Relaxed structures from a DFT study of the reaction Br* + H* → HBr(g) (recombinative desorption) at the two atoms of one dimer (Si-Br and Si-H) on otherwise clean Si(001)-2×1

They can include metastable forms and reference structures, such as a clean host or a free molecule. Learned potentials proposed many of the starting structures, and made any amorphous part.

A slab (BrH33Si112), relaxed in r2SCAN+rVV10 with the first 64 atoms held:
146
Lattice="15.3748 0 0 0 15.3748 0 0 0 25" pbc="T T F"
H 1.922 0.789 6
H 5.766 0.789 6
H 9.609 0.789 6
H 13.453 0.789 6
H 1.922 3.055 6
H 5.766 3.055 6
H 9.609 3.055 6
H 13.453 3.055 6
H 1.922 4.633 6
H 5.766 4.633 6
H 9.609 4.633 6
H 13.453 4.633 6
H 1.922 6.899 6
H 5.766 6.899 6
H 9.609 6.899 6
H 13.453 6.899 6
H 1.922 8.476 6
H 5.766 8.476 6
H 9.609 8.476 6
H 13.453 8.476 6
H 1.922 10.742 6
H 5.766 10.742 6
H 9.609 10.742 6
H 13.453 10.742 6
H 1.922 12.32 6
H 5.766 12.32 6
H 9.609 12.32 6
H 13.453 12.32 6
H 1.922 14.586 6
H 5.766 14.586 6
H 9.609 14.586 6
H 13.453 14.586 6
Si 1.922 1.922 6.968
Si 5.766 1.922 6.968
Si 9.609 1.922 6.968
Si 13.453 1.922 6.968
Si 1.922 5.766 6.968
Si 5.766 5.766 6.968
Si 9.609 5.766 6.968
Si 13.453 5.766 6.968
Si 1.922 9.609 6.968
Si 5.766 9.609 6.968
Si 9.609 9.609 6.968
Si 13.453 9.609 6.968
Si 1.922 13.453 6.968
Si 5.766 13.453 6.968
Si 9.609 13.453 6.968
Si 13.453 13.453 6.968
Si 0 1.922 8.327
Si 3.844 1.922 8.327
Si 7.687 1.922 8.327
Si 11.531 1.922 8.327
Si 0 5.766 8.327
Si 3.844 5.766 8.327
Si 7.687 5.766 8.327
Si 11.531 5.766 8.327
Si 0 9.609 8.327
Si 3.844 9.609 8.327
Si 7.687 9.609 8.327
Si 11.531 9.609 8.327
Si 0 13.453 8.327
Si 3.844 13.453 8.327
Si 7.687 13.453 8.327
Si 11.531 13.453 8.327
Si 3.861 0 9.688
Si 7.623 0 9.683
Si 11.544 0 9.687
Si 15.31 0 9.681
Si 3.903 3.841 9.679
Si 7.673 3.843 9.687
Si 11.588 3.844 9.688
Si 15.355 3.843 9.686
Si 3.859 7.687 9.684
Si 7.629 7.687 9.678
Si 11.561 7.687 9.677
Si 15.313 7.687 9.682
Si 3.903 11.533 9.679
Si 7.673 11.532 9.687
Si 11.588 11.53 9.688
Si 15.355 11.531 9.686
Si 1.889 0 10.94
Si 9.574 0 10.945
Si 1.951 3.844 10.939
Si 1.892 7.687 10.942
Si 9.592 7.687 10.921
Si 1.951 11.531 10.939
Si 9.634 3.849 10.957
Si 9.634 11.527 10.957
Si 5.739 0 11.147
Si 13.424 0 11.142
Si 5.79 3.835 11.133
Si 13.478 3.846 11.144
Si 5.742 7.687 11.132
Si 13.431 7.687 11.144
Si 5.79 11.54 11.133
Si 13.478 11.528 11.144
Si 1.922 1.922 12.266
Si 9.607 1.919 12.279
Si 1.923 5.764 12.268
Si 9.648 5.783 12.258
Si 1.924 9.61 12.267
Si 9.648 9.591 12.258
Si 1.922 13.452 12.266
Si 9.607 13.455 12.28
Si 13.455 1.921 12.55
Si 5.749 5.759 12.529
Si 5.748 9.615 12.53
Si 13.455 13.454 12.549
Si 5.768 1.922 12.558
Si 13.449 5.765 12.554
Si 13.449 9.609 12.555
Si 5.768 13.453 12.557
Si 7.793 5.794 13.743
Si 7.793 9.58 13.742
Si 0.108 1.815 13.803
Si 7.793 1.804 13.822
Si 3.736 2.03 13.804
Si 11.43 2.021 13.808
Si 3.737 5.655 13.805
Si 11.416 5.716 13.801
Si 0.106 5.871 13.799
Si 0.107 9.502 13.799
Si 3.736 9.721 13.805
Si 11.415 9.659 13.801
Si 3.736 13.346 13.804
Si 11.431 13.355 13.809
Si 0.108 13.558 13.803
Si 7.793 13.57 13.823
Si 2.848 0 14.536
Si 0.993 3.844 14.536
Si 8.726 3.81 14.54
Si 2.86 7.688 14.538
Si 0.993 11.529 14.537
Si 8.725 11.564 14.54
Si 10.541 0 14.552
Si 8.476 7.687 14.969
Si 10.881 7.687 14.985
Si 10.937 3.863 15.229
Si 10.936 11.512 15.228
Si 0.626 -0.001 15.261
Si 8.316 0 15.285
Si 3.217 3.842 15.266
Si 0.635 7.686 15.255
Si 3.218 11.534 15.267
H 11.343 7.688 16.403
Br 7.577 7.687 17.029

A slab (BrH33Si112), relaxed in r2SCAN+rVV10 with the first 64 atoms held:
146
Lattice="15.3748 0 0 0 15.3748 0 0 0 25" pbc="T T F"
H 1.922 0.789 6
H 5.766 0.789 6
H 9.609 0.789 6
H 13.453 0.789 6
H 1.922 3.055 6
H 5.766 3.055 6
H 9.609 3.055 6
H 13.453 3.055 6
H 1.922 4.633 6
H 5.766 4.633 6
H 9.609 4.633 6
H 13.453 4.633 6
H 1.922 6.899 6
H 5.766 6.899 6
H 9.609 6.899 6
H 13.453 6.899 6
H 1.922 8.476 6
H 5.766 8.476 6
H 9.609 8.476 6
H 13.453 8.476 6
H 1.922 10.742 6
H 5.766 10.742 6
H 9.609 10.742 6
H 13.453 10.742 6
H 1.922 12.32 6
H 5.766 12.32 6
H 9.609 12.32 6
H 13.453 12.32 6
H 1.922 14.586 6
H 5.766 14.586 6
H 9.609 14.586 6
H 13.453 14.586 6
Si 1.922 1.922 6.968
Si 5.766 1.922 6.968
Si 9.609 1.922 6.968
Si 13.453 1.922 6.968
Si 1.922 5.766 6.968
Si 5.766 5.766 6.968
Si 9.609 5.766 6.968
Si 13.453 5.766 6.968
Si 1.922 9.609 6.968
Si 5.766 9.609 6.968
Si 9.609 9.609 6.968
Si 13.453 9.609 6.968
Si 1.922 13.453 6.968
Si 5.766 13.453 6.968
Si 9.609 13.453 6.968
Si 13.453 13.453 6.968
Si 0 1.922 8.327
Si 3.844 1.922 8.327
Si 7.687 1.922 8.327
Si 11.531 1.922 8.327
Si 0 5.766 8.327
Si 3.844 5.766 8.327
Si 7.687 5.766 8.327
Si 11.531 5.766 8.327
Si 0 9.609 8.327
Si 3.844 9.609 8.327
Si 7.687 9.609 8.327
Si 11.531 9.609 8.327
Si 0 13.453 8.327
Si 3.844 13.453 8.327
Si 7.687 13.453 8.327
Si 11.531 13.453 8.327
Si 3.908 0 9.681
Si 7.674 0 9.686
Si 11.597 0 9.682
Si 15.357 0 9.688
Si 3.861 3.843 9.684
Si 7.63 3.845 9.688
Si 11.546 3.842 9.687
Si 15.314 3.842 9.68
Si 3.906 7.687 9.681
Si 7.661 7.687 9.678
Si 11.592 7.687 9.678
Si 15.359 7.687 9.686
Si 3.862 11.532 9.684
Si 7.63 11.53 9.688
Si 11.546 11.532 9.686
Si 15.314 11.533 9.68
Si 1.954 0 10.94
Si 9.644 0 10.941
Si 1.892 3.843 10.94
Si 1.954 7.688 10.942
Si 9.631 7.687 10.923
Si 1.892 11.531 10.94
Si 9.585 3.847 10.956
Si 9.585 11.527 10.956
Si 5.794 0 11.141
Si 13.479 0 11.147
Si 5.737 3.845 11.141
Si 13.427 3.836 11.136
Si 5.787 7.688 11.142
Si 13.477 7.688 11.136
Si 5.738 11.53 11.141
Si 13.427 11.539 11.136
Si 1.923 1.922 12.268
Si 9.609 1.918 12.277
Si 1.924 5.764 12.269
Si 9.58 5.782 12.259
Si 1.924 9.611 12.269
Si 9.58 9.593 12.26
Si 1.922 13.453 12.267
Si 9.609 13.457 12.277
Si 5.762 1.921 12.548
Si 5.765 5.764 12.55
Si 13.466 5.759 12.536
Si 5.765 9.611 12.55
Si 13.465 9.616 12.536
Si 5.762 13.454 12.549
Si 13.449 1.922 12.559
Si 13.449 13.453 12.559
Si 3.737 1.818 13.806
Si 11.422 1.803 13.821
Si 0.108 2.029 13.804
Si 7.786 2.022 13.806
Si 0.109 5.654 13.803
Si 7.8 5.701 13.786
Si 11.424 5.802 13.759
Si 3.739 5.874 13.805
Si 3.74 9.503 13.805
Si 11.425 9.573 13.76
Si 0.109 9.721 13.803
Si 7.8 9.673 13.788
Si 0.108 13.345 13.804
Si 7.787 13.351 13.806
Si 3.736 13.56 13.804
Si 11.421 13.572 13.821
Si 0.995 0 14.537
Si 2.853 3.847 14.541
Si 10.485 3.811 14.535
Si 0.991 7.687 14.531
Si 2.852 11.53 14.539
Si 10.485 11.564 14.536
Si 8.673 -0.001 14.551
Si 8.34 7.687 14.94
Si 10.748 7.687 15.006
Si 8.275 3.861 15.233
Si 8.276 11.512 15.235
Si 3.218 0.001 15.263
Si 10.898 0 15.286
Si 0.627 3.842 15.267
Si 3.211 7.689 15.262
Si 0.627 11.533 15.268
H 11.281 7.688 16.397
Br 7.52 7.686 17.031

A slab (H32Si112), relaxed in r2SCAN+rVV10 with the first 64 atoms held:
144
Lattice="15.3748 0 0 0 15.3748 0 0 0 25" pbc="T T F"
H 1.922 0.789 6
H 5.766 0.789 6
H 9.609 0.789 6
H 13.453 0.789 6
H 1.922 3.055 6
H 5.766 3.055 6
H 9.609 3.055 6
H 13.453 3.055 6
H 1.922 4.633 6
H 5.766 4.633 6
H 9.609 4.633 6
H 13.453 4.633 6
H 1.922 6.899 6
H 5.766 6.899 6
H 9.609 6.899 6
H 13.453 6.899 6
H 1.922 8.476 6
H 5.766 8.476 6
H 9.609 8.476 6
H 13.453 8.476 6
H 1.922 10.742 6
H 5.766 10.742 6
H 9.609 10.742 6
H 13.453 10.742 6
H 1.922 12.32 6
H 5.766 12.32 6
H 9.609 12.32 6
H 13.453 12.32 6
H 1.922 14.586 6
H 5.766 14.586 6
H 9.609 14.586 6
H 13.453 14.586 6
Si 1.922 1.922 6.968
Si 5.766 1.922 6.968
Si 9.609 1.922 6.968
Si 13.453 1.922 6.968
Si 1.922 5.766 6.968
Si 5.766 5.766 6.968
Si 9.609 5.766 6.968
Si 13.453 5.766 6.968
Si 1.922 9.609 6.968
Si 5.766 9.609 6.968
Si 9.609 9.609 6.968
Si 13.453 9.609 6.968
Si 1.922 13.453 6.968
Si 5.766 13.453 6.968
Si 9.609 13.453 6.968
Si 13.453 13.453 6.968
Si 0 1.922 8.327
Si 3.844 1.922 8.327
Si 7.687 1.922 8.327
Si 11.531 1.922 8.327
Si 0 5.766 8.327
Si 3.844 5.766 8.327
Si 7.687 5.766 8.327
Si 11.531 5.766 8.327
Si 0 9.609 8.327
Si 3.844 9.609 8.327
Si 7.687 9.609 8.327
Si 11.531 9.609 8.327
Si 0 13.453 8.327
Si 3.844 13.453 8.327
Si 7.687 13.453 8.327
Si 11.531 13.453 8.327
Si 3.909 0 9.682
Si 7.672 0 9.686
Si 11.596 0 9.682
Si 15.36 0 9.685
Si 3.86 3.844 9.685
Si 7.622 3.844 9.682
Si 11.546 3.844 9.685
Si 15.31 3.844 9.682
Si 3.909 7.687 9.682
Si 7.672 7.687 9.685
Si 11.596 7.687 9.682
Si 15.359 7.688 9.685
Si 3.859 11.531 9.685
Si 7.622 11.531 9.682
Si 11.547 11.531 9.685
Si 15.309 11.531 9.681
Si 1.955 0.001 10.94
Si 9.642 -0.001 10.94
Si 1.889 3.845 10.939
Si 9.576 3.842 10.94
Si 1.955 7.689 10.94
Si 9.642 7.686 10.94
Si 1.889 11.533 10.94
Si 9.576 11.53 10.94
Si 5.795 0 11.142
Si 13.482 0 11.141
Si 5.736 3.843 11.142
Si 13.424 3.844 11.142
Si 5.795 7.687 11.142
Si 13.482 7.688 11.142
Si 5.736 11.531 11.142
Si 13.424 11.531 11.142
Si 1.922 1.924 12.267
Si 9.609 1.921 12.268
Si 1.922 5.767 12.267
Si 9.609 5.764 12.267
Si 1.921 9.611 12.268
Si 9.609 9.608 12.267
Si 1.921 13.454 12.268
Si 9.609 13.452 12.266
Si 13.453 1.922 12.549
Si 5.766 1.922 12.551
Si 5.766 5.765 12.551
Si 13.453 5.766 12.551
Si 5.766 9.609 12.55
Si 13.453 9.609 12.55
Si 5.765 13.453 12.551
Si 13.453 13.453 12.551
Si 3.737 1.815 13.804
Si 11.426 1.816 13.802
Si 0.106 2.028 13.802
Si 7.794 2.029 13.804
Si 0.106 5.656 13.803
Si 7.794 5.657 13.803
Si 3.737 5.872 13.802
Si 11.425 5.875 13.803
Si 3.737 9.502 13.803
Si 11.425 9.502 13.803
Si 0.106 9.715 13.803
Si 7.794 9.717 13.803
Si 0.106 13.343 13.804
Si 7.794 13.345 13.802
Si 3.737 13.561 13.803
Si 11.425 13.561 13.802
Si 8.682 0 14.534
Si 2.849 3.843 14.536
Si 10.541 3.845 14.537
Si 0.992 7.685 14.535
Si 8.679 7.687 14.536
Si 2.849 11.531 14.535
Si 10.538 11.532 14.534
Si 0.99 15.372 14.536
Si 3.213 0 15.262
Si 10.905 0.001 15.262
Si 0.626 3.842 15.264
Si 8.317 3.844 15.264
Si 3.215 7.687 15.261
Si 10.903 7.689 15.263
Si 0.626 11.529 15.265
Si 8.316 11.531 15.263
